Relaxed point defects in Rb2SrZn2O4 (C2/m)

Each is one defect in a periodic cell, named by the atoms that it adds and removes. Nearby atoms may have rearranged, and its site needn't be the most stable one. Unless it was free, the lattice is the bulk crystal's, which may come from another functional.

O in place of one Sr atom (O25Rb12Sr5Zn12, charge -2), loosely relaxed in r2SCAN:
54
Lattice="-6.5158 3.6579 -6.76 -6.2592 3.6579 7.0052 0 10.9738 0" pbc="T T T"
O -5.661 7.448 -4.37
Zn -6.935 5.25 -4.301
Zn -6.875 9.186 -4.295
O -5.627 11.077 -4.332
O -5.599 3.693 -4.184
Zn -6.545 12.942 -4.151
Zn -5.93 7.287 -2.492
O -7.026 5.453 -2.354
O -7.083 9.225 -2.368
Zn -5.905 10.995 -2.399
Zn -5.797 3.703 -2.25
O -6.916 12.872 -2.214
Rb -2.997 9.169 -1.987
Rb -9.244 11.156 -1.739
Rb -9.275 14.581 -1.672
Rb -2.886 5.504 -1.604
Rb -2.739 1.711 -1.426
Rb -9.304 7.357 -1.446
O -4.986 7.327 -0.873
O -11.116 9.368 -0.882
O -4.901 10.959 -0.804
O -11.169 16.347 -0.796
O -11.352 12.855 -0.688
O -4.829 3.72 -0.635
Sr -0.031 7.463 -0.03
Sr -6.418 5.533 0.092
Sr -6.369 9.174 0.105
Sr -12.736 10.918 0.23
Sr -6.295 12.804 0.159
O -1.975 8.994 0.391
O -1.378 5.522 0.888
O -7.836 14.646 0.922
O -7.83 7.366 1.009
O -7.8 11.009 1.031
O -1.531 1.982 1.056
Rb -3.645 7.143 1.573
Rb -3.474 10.982 1.605
Rb -9.867 12.865 1.619
Rb -9.942 9.16 1.658
Rb -9.861 16.551 1.662
Rb -3.451 3.726 1.84
O -1.73 8.913 1.868
O -5.765 5.503 2.525
Zn -6.876 14.674 2.549
Zn -6.863 7.332 2.65
O -5.688 9.131 2.555
O -5.696 12.843 2.589
Zn -6.828 11.03 2.669
Zn -5.817 5.402 4.505
Zn -5.875 9.169 4.498
O -6.987 14.678 4.456
O -7.041 7.326 4.573
O -7.054 10.925 4.566
Zn -5.798 13.051 4.553

O in place of one Sr atom (O25Rb12Sr5Zn12, charge -4), relaxed in r2SCAN:
54
Lattice="-6.5158 3.6579 -6.76 -6.2592 3.6579 7.0052 0 10.9738 0" pbc="T T T"
O -5.523 10.648 -4.472
O -5.667 7.263 -4.409
Zn -7.303 13.34 -4.398
O -5.76 3.799 -4.339
Zn -6.921 5.427 -4.345
Zn -6.828 9.099 -4.341
O -9.015 13.04 -3.681
Zn -5.694 11.091 -2.647
Zn -5.988 7.254 -2.468
Zn -5.776 3.692 -2.41
O -7.199 8.945 -2.432
O -6.548 12.824 -2.431
O -7.048 5.462 -2.335
Rb -2.827 9.086 -1.898
Rb -9.16 11.088 -1.794
Rb -2.889 5.44 -1.631
Rb -9.305 14.683 -1.603
Rb -9.349 7.253 -1.549
Rb -2.762 1.771 -1.448
O -4.87 10.841 -0.968
O -4.919 7.298 -0.885
O -11.194 9.224 -0.837
O -11.314 12.761 -0.784
O -4.838 3.702 -0.742
O -11.094 16.508 -0.456
Sr -6.408 9.136 -0.019
Sr -6.295 12.772 0.021
Sr -6.393 5.45 0.141
O -1.136 9.453 0.357
O -1.372 5.527 0.825
O -7.854 7.274 0.948
O -1.574 2.087 0.995
O -7.74 10.984 0.952
O -7.747 14.568 1.13
Rb -3.506 11.082 1.447
Rb -3.405 7.485 1.505
Rb -9.901 9.071 1.613
Rb -9.803 12.681 1.575
Rb -3.458 3.826 1.812
Rb -9.922 16.491 1.984
O -5.756 9.105 2.425
O -5.576 12.746 2.39
O -5.549 5.645 2.478
Zn -6.781 7.337 2.538
Zn -6.718 11.077 2.633
Zn -6.699 14.3 2.724
Zn -5.782 5.537 4.4
Zn -5.839 9.134 4.38
O -7.043 7.273 4.495
O -7.13 10.714 4.489
O -6.943 14.804 4.573
Zn -6.106 13.934 6.128
Sr -6.22 7.247 6.926
Sr -6.147 11.009 6.881

O in place of one Sr atom (O25Rb12Sr5Zn12, charge -3, atomic moments summing to 0.9 μB), relaxed in r2SCAN:
54
Lattice="-6.5158 3.6579 -6.76 -6.2592 3.6579 7.0052 0 10.9738 0" pbc="T T T"
Zn -7.107 13.361 -4.629
O -5.633 10.765 -4.494
O -5.711 7.282 -4.398
Zn -6.856 9.121 -4.387
O -5.742 3.779 -4.304
Zn -6.931 5.454 -4.31
O -8.725 13.005 -3.641
Zn -5.877 11.022 -2.619
Zn -5.946 7.299 -2.457
Zn -5.875 3.669 -2.384
O -7.107 9.087 -2.436
O -6.825 12.813 -2.393
O -7.037 5.484 -2.321
Rb -2.837 9.11 -1.915
Rb -2.921 5.41 -1.669
Rb -9.247 11.022 -1.72
Rb -2.765 1.757 -1.451
Rb -9.298 7.278 -1.543
Rb -9.309 14.695 -1.547
O -4.909 10.927 -0.98
O -4.902 7.32 -0.87
O -4.888 3.646 -0.766
O -11.253 9.139 -0.82
O -11.297 12.742 -0.777
O -11.073 16.524 -0.453
Sr -6.374 9.161 0.021
Sr -6.349 12.761 0.05
Sr -6.365 5.459 0.161
O -1.139 9.472 0.279
O -1.395 5.506 0.789
O -1.584 2.031 1.02
O -7.811 7.307 0.956
O -7.778 10.961 0.992
O -7.75 14.584 1.145
Rb -3.349 7.463 1.49
Rb -3.494 11.023 1.486
Rb -9.917 9.056 1.63
Rb -9.849 12.715 1.619
Rb -3.487 3.785 1.785
Rb -9.859 16.482 1.994
O -5.636 9.127 2.448
O -5.57 12.71 2.39
O -5.461 5.716 2.465
Zn -6.723 7.359 2.536
Zn -6.724 11.057 2.651
Zn -6.724 14.239 2.726
Zn -5.771 5.523 4.364
Zn -5.865 9.106 4.407
O -7.022 7.277 4.485
O -7.143 10.685 4.495
O -6.949 14.807 4.537
Zn -6.049 13.981 6.065
Sr -6.144 11.006 6.825
Sr -6.245 7.215 6.921

O in place of one Sr atom (O25Rb12Sr5Zn12, charge +1, atomic moments summing to 0.9 μB), loosely relaxed in r2SCAN:
54
Lattice="-6.5158 3.6579 -6.76 -6.2592 3.6579 7.0052 0 10.9738 0" pbc="T T T"
Sr -6.51 10.824 -6.75
O -5.794 11.09 -4.361
O -5.805 7.294 -4.332
Zn -6.893 5.358 -4.246
Zn -7.048 8.975 -4.236
Zn -6.634 12.93 -4.231
O -5.699 3.704 -4.148
Zn -5.914 7.258 -2.397
Zn -5.958 10.918 -2.446
Zn -5.91 3.696 -2.257
O -7.09 5.479 -2.292
O -7.113 9.12 -2.34
O -7.146 12.847 -2.349
Rb -2.92 5.455 -1.678
Rb -2.918 9.189 -1.601
Rb -2.84 1.763 -1.458
Rb -9.221 11.025 -1.477
Rb -9.315 14.645 -1.548
Rb -9.349 7.249 -1.433
O -11.237 9.253 -0.881
O -4.907 7.327 -0.796
O -4.971 10.945 -0.838
O -4.921 3.648 -0.677
O -11.321 12.783 -0.675
O -11.816 16.734 -0.477
O -0.015 10.257 -0.012
Sr -6.401 5.521 0.108
Sr -6.419 9.129 0.117
Sr -6.398 12.763 0.115
O -0.981 9.414 0.708
O -1.466 5.475 0.911
O -7.911 14.635 0.886
O -7.86 7.316 1.032
O -1.552 1.938 1.084
O -7.839 10.947 1.082
Rb -3.453 10.935 1.645
Rb -3.522 7.278 1.731
Rb -9.981 9.075 1.685
Rb -3.558 3.699 1.783
Rb -9.869 12.775 1.857
Rb -9.834 16.511 1.92
O -5.731 5.491 2.525
Zn -6.911 14.667 2.473
Zn -6.884 7.283 2.648
O -5.651 9.131 2.566
O -5.664 12.801 2.566
Zn -6.813 10.929 2.667
O -7.122 14.667 4.366
Zn -5.909 5.33 4.47
Zn -5.782 9.037 4.479
Zn -6.152 12.921 4.451
O -7 7.308 4.569
O -6.957 11.044 4.606
Sr -6.27 7.212 6.987

O in place of one Zn atom (O25Rb12Sr6Zn11, charge -2), loosely relaxed in r2SCAN:
54
Lattice="-6.5158 3.6579 -6.76 -6.2592 3.6579 7.0052 0 10.9738 0" pbc="T T T"
O -5.785 3.616 -4.518
O -5.617 7.465 -4.382
O -5.654 10.899 -4.389
Zn -6.801 9.175 -4.308
Zn -6.957 13.025 -4.182
Zn -6.926 5.161 -4.123
Zn -6.078 7.329 -2.484
Zn -6.084 10.975 -2.474
O -7.422 5.823 -2.414
O -7.188 9.147 -2.367
O -7.411 12.489 -2.413
Rb -2.982 9.132 -1.754
Rb -2.972 1.906 -1.583
Rb -9.222 14.636 -1.602
Rb -2.945 5.443 -1.508
O -5.127 3.672 -1.397
Rb -9.389 10.884 -1.442
Rb -9.354 7.384 -1.221
O -4.963 7.34 -0.896
O -4.962 10.966 -0.9
O -11.36 16.442 -0.755
O -11.44 9.139 -0.691
O -11.366 12.816 -0.711
Sr -6.321 5.431 -0.083
Sr -0.096 10.946 -0.066
Sr -6.355 12.884 -0.106
O -4.54 3.651 -0.008
Sr -0.029 7.354 0.011
Sr -6.406 9.14 0.049
Sr -0.058 3.634 0.057
O -1.439 5.511 0.923
O -1.497 9.15 0.938
O -7.831 10.974 0.95
O -7.815 14.667 0.912
O -1.432 1.785 0.997
O -7.82 7.299 1.007
Rb -3.566 11.026 1.594
Rb -3.449 7.286 1.739
Rb -9.785 12.84 1.701
Rb -9.884 16.466 1.851
Rb -9.898 9.12 1.952
Rb -3.195 3.639 2.214
O -5.682 5.503 2.529
O -5.676 9.156 2.519
O -5.718 12.784 2.5
Zn -6.766 14.64 2.5
Zn -6.806 7.296 2.586
Zn -6.853 10.992 2.56
Zn -5.868 12.794 4.423
Zn -5.898 5.478 4.451
O -7.009 7.33 4.528
Zn -5.867 9.155 4.459
O -7.033 10.963 4.506
O -7.03 14.627 4.453

O in place of one Zn atom (O25Rb12Sr6Zn11, charge -1, atomic moments summing to 0.8 μB), loosely relaxed in r2SCAN:
54
Lattice="-6.5158 3.6579 -6.76 -6.2592 3.6579 7.0052 0 10.9738 0" pbc="T T T"
Sr -6.556 7.281 -6.699
O -5.776 3.616 -4.496
O -5.649 7.491 -4.382
O -5.71 10.95 -4.376
Zn -6.84 9.191 -4.307
Zn -6.929 13 -4.182
Zn -6.938 5.15 -4.124
Zn -6.082 7.331 -2.49
O -7.406 5.814 -2.393
O -7.18 9.172 -2.357
Zn -6.046 10.974 -2.447
O -7.314 12.556 -2.344
Rb -2.98 9.127 -1.713
Rb -2.907 1.837 -1.621
Rb -2.858 5.517 -1.607
Rb -9.24 14.641 -1.62
Rb -9.389 10.919 -1.506
O -5.098 3.666 -1.425
Rb -9.36 7.384 -1.258
O -4.964 7.292 -0.895
O -4.958 10.988 -0.853
O -11.354 16.453 -0.758
O -11.417 9.147 -0.694
O -11.352 12.812 -0.696
O -4.539 3.645 -0.175
Sr -0.071 10.959 -0.055
Sr -6.435 5.482 -0.044
Sr -0.011 7.355 0.006
Sr -6.487 12.785 -0.001
Sr -6.39 9.116 0.051
O -1.462 5.501 0.901
O -1.474 9.152 0.94
O -7.824 14.658 0.917
O -1.443 1.788 0.993
O -7.832 7.292 1.008
O -7.842 10.951 0.972
Rb -3.538 10.994 1.633
Rb -3.455 7.296 1.712
Rb -9.837 12.843 1.741
Rb -9.901 16.46 1.846
Rb -9.931 9.157 1.906
Rb -3.193 3.616 2.196
O -5.676 5.487 2.521
O -5.682 9.139 2.531
O -5.718 12.799 2.485
Zn -6.791 14.652 2.516
Zn -6.814 7.301 2.59
Zn -6.836 10.957 2.578
Zn -5.866 12.8 4.421
Zn -5.885 5.482 4.457
O -7.007 7.319 4.528
Zn -5.838 9.139 4.472
O -7.018 10.971 4.511
O -7.044 14.634 4.458

O in place of one Zn atom (O25Rb12Sr6Zn11, charge +1, atomic moments summing to 0.9 μB), loosely relaxed in r2SCAN:
54
Lattice="-6.5158 3.6579 -6.76 -6.2592 3.6579 7.0052 0 10.9738 0" pbc="T T T"
O -5.778 7.375 -4.317
Zn -6.949 9.145 -4.261
O -5.805 10.923 -4.325
Zn -6.973 5.622 -4.077
Zn -7.245 12.431 -4.128
O -5.364 4.121 -3.835
O -5.366 3.186 -2.786
Zn -5.985 7.414 -2.361
Zn -5.962 10.888 -2.354
O -7.362 5.857 -2.264
O -7.097 9.154 -2.301
O -7.371 12.418 -2.288
Rb -2.863 5.557 -1.701
Rb -2.857 1.81 -1.569
Rb -2.905 9.132 -1.606
Rb -9.223 14.63 -1.565
O -5.11 3.744 -1.534
Rb -9.416 10.863 -1.463
Rb -9.363 7.405 -1.305
O -4.919 7.301 -0.787
O -4.889 11.023 -0.79
O -11.328 12.789 -0.664
O -11.333 16.468 -0.666
O -11.44 9.117 -0.625
Sr -0.034 3.657 0.021
Sr -6.472 5.543 0.034
Sr -0.035 10.946 -0.002
Sr -6.476 12.782 0.005
Sr -6.351 9.164 0.144
O -1.505 5.477 0.922
O -1.416 9.151 0.975
O -7.786 11.019 1.017
O -7.785 14.654 0.98
O -1.369 1.755 1.061
O -7.834 7.321 1.055
Rb -3.55 7.282 1.692
Rb -3.5 10.965 1.723
Rb -9.791 9.311 1.763
Rb -9.847 12.855 1.813
Rb -9.876 16.436 1.851
Rb -3.353 3.634 2.052
O -5.661 5.457 2.546
O -5.644 12.847 2.516
Zn -6.829 7.305 2.65
O -5.682 9.146 2.566
Zn -6.786 11.018 2.622
Zn -6.791 14.633 2.603
Zn -5.872 5.47 4.491
Zn -5.775 9.146 4.483
O -6.944 11.007 4.546
Zn -5.796 12.815 4.468
O -6.982 7.294 4.572
O -7 14.621 4.561
Sr -6.24 10.955 6.98

Rb in place of one O atom (O23Rb13Sr6Zn12, charge +1), loosely relaxed in r2SCAN:
54
Lattice="-6.5158 3.6579 -6.76 -6.2592 3.6579 7.0052 0 10.9738 0" pbc="T T T"
Sr -6.515 3.667 -6.756
Sr -6.495 10.956 -6.69
O -5.849 3.701 -4.315
O -5.792 10.969 -4.255
Zn -7 5.544 -4.157
O -5.806 7.359 -4.192
Zn -7.023 12.781 -4.214
Zn -6.929 9.146 -4.138
Zn -6 3.644 -2.424
Zn -6.026 7.317 -2.257
Zn -5.93 11.021 -2.336
O -7.114 12.802 -2.291
O -7.237 5.593 -2.219
O -7.063 9.172 -2.171
Rb -2.818 1.807 -1.715
Rb -2.823 5.535 -1.552
Rb -2.931 9.122 -1.525
Rb -9.245 11.03 -1.458
Rb -9.271 14.629 -1.385
O -4.998 3.671 -0.875
O -4.856 11.078 -0.769
O -4.968 7.271 -0.673
O -11.212 9.07 -0.694
O -11.325 16.463 -0.685
O -11.258 12.831 -0.587
Rb -8.8 7.839 -0.29
Sr -6.266 5.397 0.248
Sr -6.034 9.278 0.235
Sr -6.404 12.804 0.178
Sr -12.62 10.966 0.314
O -1.372 1.864 0.941
O -1.468 9.126 0.94
O -1.36 5.482 0.979
O -7.819 10.836 1.045
Rb -3.332 3.681 1.092
O -7.819 14.66 1.108
Rb -3.369 11.045 1.803
Rb -3.47 7.253 1.88
Rb -9.797 12.815 1.926
Rb -10.002 16.346 1.876
Rb -10.015 9.353 2.22
O -5.345 5.112 2.622
O -5.52 9.275 2.648
O -5.687 12.722 2.624
Zn -7.127 7.461 2.734
Zn -6.788 10.918 2.666
Zn -6.757 14.596 2.7
Rb -3.61 3.168 3.987
Zn -5.726 5.582 4.451
Zn -5.702 9.137 4.548
O -7.065 10.93 4.622
Zn -6.071 12.683 4.597
O -7.031 14.531 4.623
O -6.795 7.314 4.664

Rb in place of one O atom (O23Rb13Sr6Zn12, charge +3), loosely relaxed in r2SCAN:
54
Lattice="-6.5158 3.6579 -6.76 -6.2592 3.6579 7.0052 0 10.9738 0" pbc="T T T"
Sr -6.447 3.635 -6.655
O -5.668 3.585 -4.339
O -5.869 10.934 -4.299
O -5.79 7.375 -4.247
Zn -6.942 9.13 -4.25
Zn -7.018 12.785 -4.247
Zn -6.977 5.564 -4.104
Zn -5.903 3.596 -2.467
Rb -9.635 7.802 -2.509
Zn -6.06 10.952 -2.369
Zn -5.989 7.388 -2.311
O -7.168 9.158 -2.263
O -7.121 12.813 -2.334
O -7.098 5.553 -2.19
Rb -2.775 5.461 -1.698
Rb -2.915 9.108 -1.596
Rb -9.329 11.038 -1.468
Rb -9.228 14.639 -1.539
Rb -2.804 1.61 -1.188
O -4.862 3.569 -0.915
O -5.013 11.008 -0.779
O -4.993 7.376 -0.691
O -11.344 12.841 -0.742
O -11.231 16.51 -0.743
O -11.245 9.079 -0.648
Sr -6.006 5.351 0.069
Sr -6.293 9.279 0.129
Sr -6.46 12.851 0.074
Rb -9.001 6.518 0.211
Sr -12.73 10.979 0.235
Sr -12.739 14.677 0.259
O -1.417 5.467 0.887
O -1.446 9.171 0.898
O -1.362 1.807 1.047
O -7.882 10.982 1.036
O -7.862 14.94 1.039
Rb -3.426 3.572 1.331
Rb -3.328 7.318 1.671
Rb -9.916 12.909 1.731
Rb -3.492 10.954 1.806
Rb -10.013 9.33 1.971
O -5.746 12.901 2.51
O -5.545 5.486 2.615
O -5.698 9 2.558
Zn -7.014 11.23 2.641
Zn -6.852 14.687 2.619
Rb -9.947 16.162 2.876
Zn -6.256 7.247 3.004
Zn -5.7 9.46 4.423
O -6.927 11.053 4.517
Zn -5.774 12.895 4.47
O -7.182 6.996 4.637
O -7.01 14.596 4.56
Zn -5.978 5.341 4.66

Rb in place of one O atom (O23Rb13Sr6Zn12, charge +2, atomic moments summing to 0.5 μB), loosely relaxed in r2SCAN:
54
Lattice="-6.5158 3.6579 -6.76 -6.2592 3.6579 7.0052 0 10.9738 0" pbc="T T T"
Sr -6.494 10.95 -6.703
Sr -6.511 14.628 -6.73
O -5.824 3.71 -4.327
O -5.788 10.971 -4.287
Zn -7.041 5.528 -4.164
O -5.826 7.352 -4.213
Zn -7.017 12.758 -4.238
Zn -6.935 9.143 -4.139
Rb -9.938 6.882 -2.58
Zn -5.959 3.565 -2.452
Zn -5.913 11.02 -2.369
Zn -6.062 7.332 -2.282
O -7.104 12.79 -2.315
O -7.276 5.618 -2.238
O -7.067 9.187 -2.169
Rb -2.827 1.832 -1.675
Rb -2.872 9.144 -1.605
Rb -9.292 11.062 -1.548
Rb -2.773 5.516 -1.393
Rb -9.279 14.606 -1.4
O -4.996 3.657 -0.881
O -4.827 11.091 -0.809
O -4.952 7.264 -0.726
O -11.216 9.067 -0.677
O -11.331 16.446 -0.686
O -11.287 12.817 -0.608
Rb -8.793 8.157 -0.07
Sr -6.322 5.388 0.093
Sr -5.933 9.285 0.165
Sr -6.418 12.778 0.156
Sr -12.645 10.944 0.333
O -1.424 1.849 0.943
O -1.469 9.126 0.922
O -1.388 5.461 1.001
O -7.801 10.76 1.027
O -7.82 14.648 1.076
Rb -3.448 3.655 1.216
Rb -3.416 7.252 1.802
Rb -3.387 11.014 1.819
Rb -9.833 12.776 1.851
Rb -9.974 16.358 1.869
O -5.644 5.489 2.582
O -5.623 9.079 2.624
Rb -9.995 9.345 2.555
O -5.676 12.758 2.593
Zn -6.699 7.29 2.727
Zn -6.833 10.886 2.651
Zn -6.813 14.621 2.673
Zn -5.811 5.485 4.544
Zn -5.973 12.687 4.542
Zn -5.778 9.12 4.566
O -7.021 10.918 4.577
O -6.935 14.616 4.59
O -6.888 7.301 4.675

Sr in place of one O atom (O23Rb12Sr7Zn12, charge +2), relaxed in r2SCAN:
54
Lattice="-6.5158 3.6579 -6.76 -6.2592 3.6579 7.0052 0 10.9738 0" pbc="T T T"
Sr -6.497 7.32 -6.704
Sr -6.513 10.992 -6.694
O -5.742 7.298 -4.251
O -5.675 10.983 -4.272
Zn -6.904 5.557 -4.156
Zn -6.862 9.159 -4.174
Zn -6.828 12.789 -4.05
Zn -5.866 3.811 -2.629
Rb -3.208 8.745 -2.373
Zn -5.985 7.281 -2.288
Zn -5.891 10.942 -2.309
Rb -3.094 2.22 -2.23
O -7.186 5.572 -2.238
O -6.956 9.145 -2.239
O -7.144 12.565 -2.181
Rb -9.219 7.386 -1.536
Rb -9.262 10.906 -1.477
Rb -2.829 5.497 -1.434
Rb -9.059 14.553 -1.194
O -4.968 3.698 -0.936
O -4.656 10.959 -0.806
O -4.864 7.299 -0.741
O -11.339 12.829 -0.65
O -11.258 9.175 -0.581
O -11.209 16.416 -0.649
Sr -2.359 10.903 -0.296
Sr -6.237 12.818 0.14
Sr -6.3 5.47 0.184
Sr -6.272 9.145 0.199
Sr -12.199 7.305 0.469
O -1.363 1.671 0.982
O -1.397 5.496 1.023
O -7.713 11.014 1.048
O -7.777 7.314 1.097
O -1.282 9.317 1.068
O -7.703 14.584 1.166
Rb -9.845 12.778 1.551
Rb -3.449 3.659 1.689
Rb -9.703 16.311 1.658
Rb -3.418 7.361 1.777
Rb -9.65 9.266 1.921
O -5.639 9.162 2.622
Rb -3.514 11.032 2.61
O -5.633 5.437 2.692
Zn -6.777 7.297 2.697
Zn -6.806 11.023 2.685
O -5.613 12.846 2.684
Zn -6.731 14.611 2.787
Zn -5.81 9.145 4.531
Zn -5.806 5.508 4.612
O -6.939 7.306 4.628
O -6.988 11.012 4.613
Zn -5.85 12.788 4.616
O -7.042 14.606 4.805

Sr in place of one O atom (O23Rb12Sr7Zn12, charge +4), relaxed in r2SCAN:
54
Lattice="-6.5158 3.6579 -6.76 -6.2592 3.6579 7.0052 0 10.9738 0" pbc="T T T"
O -5.785 7.28 -4.252
O -5.723 11.009 -4.281
Zn -7.062 5.747 -4.195
Zn -6.951 9.155 -4.175
Zn -7.01 12.532 -4.17
O -7.073 5.363 -2.359
Zn -5.717 10.889 -2.363
Zn -5.818 7.341 -2.334
Rb -2.976 8.694 -2.303
O -6.893 9.183 -2.27
O -6.946 12.924 -2.344
Rb -3.012 2.263 -2.207
Zn -6.138 3.694 -2.144
Rb -9.12 7.354 -1.529
Rb -9.146 10.985 -1.47
Rb -2.805 5.486 -1.409
Rb -9.153 14.548 -1.094
O -4.877 3.685 -0.778
O -4.71 11.006 -0.789
O -4.868 7.292 -0.744
O -11.173 16.405 -0.667
O -11.17 9.211 -0.649
O -11.275 12.8 -0.644
Sr -2.438 10.931 -0.26
Sr -12.251 7.324 0.218
Sr -6.285 9.151 0.184
Sr -12.733 14.608 0.248
Sr -6.299 5.507 0.286
Sr -12.714 10.995 0.258
Sr -6.236 12.794 0.285
O -1.326 1.657 0.958
O -1.381 5.49 0.995
O -1.3 9.301 0.996
O -7.806 7.33 1.086
O -7.745 10.995 1.06
O -7.71 14.603 1.209
Rb -3.486 3.683 1.728
Rb -3.477 7.32 1.737
Rb -9.87 12.774 1.654
Rb -9.72 16.34 1.693
Rb -9.692 9.259 1.869
O -5.622 9.152 2.595
O -5.654 5.457 2.668
Zn -6.816 7.375 2.684
Zn -6.802 10.941 2.681
Rb -3.505 11.01 2.683
O -5.618 12.825 2.676
Zn -6.769 14.624 2.86
Zn -5.658 5.65 4.537
Zn -5.743 9.129 4.525
O -6.897 7.345 4.613
O -6.898 10.943 4.606
Zn -5.783 12.73 4.579
O -7.081 14.54 4.844

Sr in place of one O atom (O23Rb12Sr7Zn12, charge -2), relaxed in r2SCAN:
54
Lattice="-6.5158 3.6579 -6.76 -6.2592 3.6579 7.0052 0 10.9738 0" pbc="T T T"
Sr -6.56 14.608 -6.646
O -5.776 10.784 -4.372
O -5.8 7.532 -4.337
Zn -6.964 9.17 -4.272
Zn -6.685 12.736 -4.163
Zn -6.754 5.479 -4.015
Zn -5.621 3.585 -3.035
Zn -6.182 7.423 -2.385
Zn -6.095 10.904 -2.399
O -7.622 5.981 -2.267
O -7.297 9.182 -2.292
O -7.476 12.414 -2.345
Rb -3.046 9.135 -1.73
Rb -9.251 14.597 -1.74
Rb -9.532 10.922 -1.582
Rb -3.053 5.771 -1.266
O -4.883 3.642 -1.216
Rb -2.975 12.566 -1.153
Rb -9.424 7.471 -1.101
O -5.098 7.392 -0.762
O -5.009 10.869 -0.788
O -11.556 9.154 -0.677
O -11.415 12.805 -0.67
O -11.382 16.464 -0.74
Sr -6.368 5.395 -0.151
Sr -6.398 12.812 -0.116
Sr -0.169 3.661 0.039
Sr -0.055 7.327 -0.013
Sr -6.484 9.162 0.15
O -7.736 14.597 0.832
O -1.568 5.492 0.932
O -1.396 9.138 0.995
O -7.835 11.056 0.951
O -1.411 1.798 1.134
O -7.948 7.321 1.342
Rb -9.899 16.009 1.394
Rb -10.059 9.648 1.53
Rb -3.297 7.393 1.848
Rb -3.515 10.908 1.762
Rb -9.859 12.85 1.759
Rb -3.257 3.58 2.287
O -5.527 5.437 2.494
Zn -6.36 7.236 2.534
O -5.544 9.062 2.546
O -5.698 12.819 2.477
Zn -6.846 14.633 2.537
Zn -6.937 11.092 2.609
Sr -9.05 7.3 3.407
Zn -5.896 12.849 4.44
Zn -6.023 5.38 4.46
O -7.05 7.319 4.546
Zn -5.943 9.195 4.476
O -7.026 11 4.543
O -7.071 14.575 4.544

Sr in place of one O atom (O23Rb12Sr7Zn12, charge +3, atomic moments summing to 0.5 μB), relaxed in r2SCAN:
54
Lattice="-6.5158 3.6579 -6.76 -6.2592 3.6579 7.0052 0 10.9738 0" pbc="T T T"
O -5.727 11.009 -4.278
Zn -6.972 5.617 -4.168
O -5.78 7.278 -4.248
Zn -6.923 9.154 -4.171
Zn -6.935 12.65 -4.141
Zn -6.016 3.694 -2.375
O -7.117 5.425 -2.283
Zn -5.885 7.3 -2.316
Rb -3.053 8.702 -2.321
O -6.917 9.182 -2.255
Zn -5.782 10.938 -2.342
O -6.995 12.845 -2.263
Rb -3.047 2.259 -2.226
Rb -9.142 7.362 -1.531
Rb -9.164 10.982 -1.466
Rb -2.827 5.479 -1.429
Rb -9.111 14.562 -1.114
O -4.905 3.683 -0.821
O -4.687 10.996 -0.798
O -4.866 7.292 -0.746
O -11.184 16.404 -0.659
O -11.19 9.202 -0.633
O -11.295 12.808 -0.641
Sr -2.411 10.929 -0.274
Sr -6.297 5.474 0.234
Sr -6.267 9.154 0.185
Sr -6.229 12.821 0.235
Sr -12.229 7.318 0.313
Sr -12.731 10.983 0.283
Sr -12.75 14.622 0.269
O -1.334 1.657 0.972
O -1.386 5.487 1.003
O -1.312 9.299 1.015
O -7.783 7.328 1.074
O -7.725 11.008 1.052
O -7.712 14.595 1.216
Rb -9.865 12.78 1.63
Rb -3.462 3.66 1.716
Rb -3.453 7.333 1.742
Rb -9.713 16.343 1.686
Rb -9.67 9.259 1.891
O -5.616 9.161 2.604
O -5.645 5.454 2.672
Zn -6.8 7.358 2.676
Zn -6.786 10.981 2.677
Rb -3.499 11.016 2.681
O -5.605 12.823 2.68
Zn -6.759 14.62 2.852
Zn -5.667 5.635 4.548
Zn -5.767 9.14 4.53
O -6.902 7.335 4.611
O -6.933 10.957 4.607
Zn -5.815 12.755 4.597
O -7.071 14.522 4.838

Sr in place of one Rb atom (O24Rb11Sr7Zn12, charge +1), loosely relaxed in r2SCAN:
54
Lattice="-6.5158 3.6579 -6.76 -6.2592 3.6579 7.0052 0 10.9738 0" pbc="T T T"
O -5.83 3.663 -4.311
O -5.863 7.263 -4.312
Zn -7.036 9.133 -4.269
O -5.861 11.037 -4.308
Zn -7.029 5.449 -4.211
Zn -7.042 12.853 -4.183
Zn -6.066 3.68 -2.373
Zn -5.873 7.378 -2.431
O -7.055 9.136 -2.351
Zn -5.837 10.848 -2.446
O -7.394 5.318 -2.284
O -7.449 13.054 -2.282
Rb -2.855 1.86 -1.577
Rb -2.88 5.464 -1.626
Rb -9.252 7.382 -1.486
Rb -2.83 9.127 -1.545
Rb -9.256 10.91 -1.5
Sr -9.249 14.651 -1.166
O -4.972 3.659 -0.823
O -4.95 7.304 -0.829
O -4.943 10.98 -0.84
O -11.117 16.336 -0.79
O -11.315 9.131 -0.695
O -11.095 12.954 -0.743
Sr -6.391 5.517 0.106
Sr -6.409 9.144 0.145
Sr -6.404 12.775 0.071
Sr -12.728 7.307 0.245
Sr -12.722 10.963 0.227
Sr -12.741 14.656 0.244
O -1.407 1.828 0.87
O -1.413 5.493 0.858
O -1.426 9.147 0.9
O -7.948 14.632 0.942
O -7.86 10.969 1.036
O -7.833 7.326 1.071
Rb -3.485 3.647 1.673
Rb -3.494 7.312 1.698
Rb -9.886 9.134 1.828
Rb -3.458 10.999 1.759
Rb -9.865 12.753 1.937
Rb -9.876 16.531 1.949
O -5.729 5.429 2.53
O -5.644 9.169 2.538
O -5.719 12.83 2.493
Zn -6.851 10.969 2.63
Zn -6.855 14.606 2.569
Zn -6.828 7.351 2.664
Zn -5.751 12.79 4.441
Zn -5.773 5.442 4.453
Zn -5.716 9.199 4.478
O -6.931 14.572 4.537
O -6.858 7.378 4.583
O -6.915 10.98 4.566
